Relaxed structures: monolayer SnO on Mg(0001)

The learned potential PET-MAD placed the sheet on the contact. DFT then relaxed the sheet and the contact's outer planes.

The sheet on a slab of the contact (Mg20O6Sn6), relaxed in r2SCAN+rVV10:
32
Lattice="3.7549 3.7549 0 -7.5097 3.7549 0 0 0 27.1837" pbc="T T F"
Mg -0.501 1.752 7.011
Mg 2.503 2.503 7.011
Mg -5.758 3.254 7.011
Mg -2.754 4.005 7.011
Mg 0.25 4.756 7.011
Mg 0 0 9.638
Mg -2.253 2.253 9.638
Mg 0.751 3.004 9.638
Mg -4.506 4.506 9.638
Mg -1.502 5.257 9.638
Mg -0.501 1.752 12.242
Mg 2.503 2.503 12.242
Mg -5.758 3.254 12.242
Mg -2.754 4.005 12.242
Mg 0.25 4.756 12.242
Mg 0.027 0.028 14.822
Mg -4.467 4.533 14.821
Mg -2.217 2.282 14.899
Mg 0.803 3.02 14.891
Mg -1.482 5.301 14.891
Sn 1.424 2.24 17.75
Sn -2.222 5.915 17.754
Sn -2.236 2.244 17.886
O -6.054 4.06 18.832
O -4.172 5.934 18.805
O -4.108 2.243 19.01
O 1.502 4.101 18.991
O -0.379 2.222 19.076
O -2.239 4.123 19.065
Sn -0.36 0.273 20.096
Sn -4.191 4.136 20.098
Sn -0.356 4.119 20.212

The sheet on a slab of the contact (Mg25O6Sn6), relaxed in r2SCAN+rVV10:
37
Lattice="3.7549 3.7549 0 -7.5097 3.7549 0 0 0 29.7932" pbc="T T F"
Mg 0 0 7.003
Mg -2.253 2.253 7.003
Mg 0.751 3.004 7.003
Mg -4.506 4.506 7.003
Mg -1.502 5.257 7.003
Mg -0.501 1.752 9.637
Mg 2.503 2.503 9.637
Mg -5.758 3.254 9.637
Mg -2.754 4.005 9.637
Mg 0.25 4.756 9.637
Mg 0 0 12.237
Mg -2.253 2.253 12.237
Mg 0.751 3.004 12.237
Mg -4.506 4.506 12.237
Mg -1.502 5.257 12.237
Mg -0.501 1.752 14.848
Mg 2.503 2.503 14.848
Mg -5.758 3.254 14.848
Mg -2.754 4.005 14.848
Mg 0.25 4.756 14.848
Mg -2.211 2.279 17.435
Mg -1.472 5.294 17.435
Mg 0.779 3.044 17.514
Mg -7.469 3.793 17.523
Mg -4.458 4.536 17.51
Sn -3.824 3.748 20.371
Sn 0.026 3.667 20.374
Sn -3.741 7.501 20.498
O -1.915 3.689 21.442
O -0.041 5.569 21.456
O 1.891 3.741 21.624
O -3.752 5.61 21.614
O 0.008 1.866 21.678
O -5.631 3.731 21.68
Sn -1.937 1.88 22.719
Sn -1.859 5.542 22.717
Sn -5.616 5.622 22.825
